Relaxed crystal structures

ZnInON (Pca21), relaxed in HSE06:
{"group": "Pca2_1", "cell": {"a": 5.885, "b": 6.813, "c": 5.47}, "sites": [["Zn", "4a", 0.0837, 0.1228, 0], ["In", "4a", 0.0813, 0.6307, 0.0009], ["O", "4a", 0.0911, 0.1122, 0.6245], ["N", "4a", 0.0736, 0.6373, 0.6125]]}

CuInS2 (Pna21), relaxed in HSE06:
{"group": "Pna2_1", "cell": {"a": 6.812, "b": 7.846, "c": 6.452}, "sites": [["In", "4a", 0.086, 0.1246, 0], ["Cu", "4a", 0.086, 0.6254, 0.0022], ["S", "4a", 0.0747, 0.6147, 0.3643], ["S", "4a", 0.0885, 0.1355, 0.3848]]}
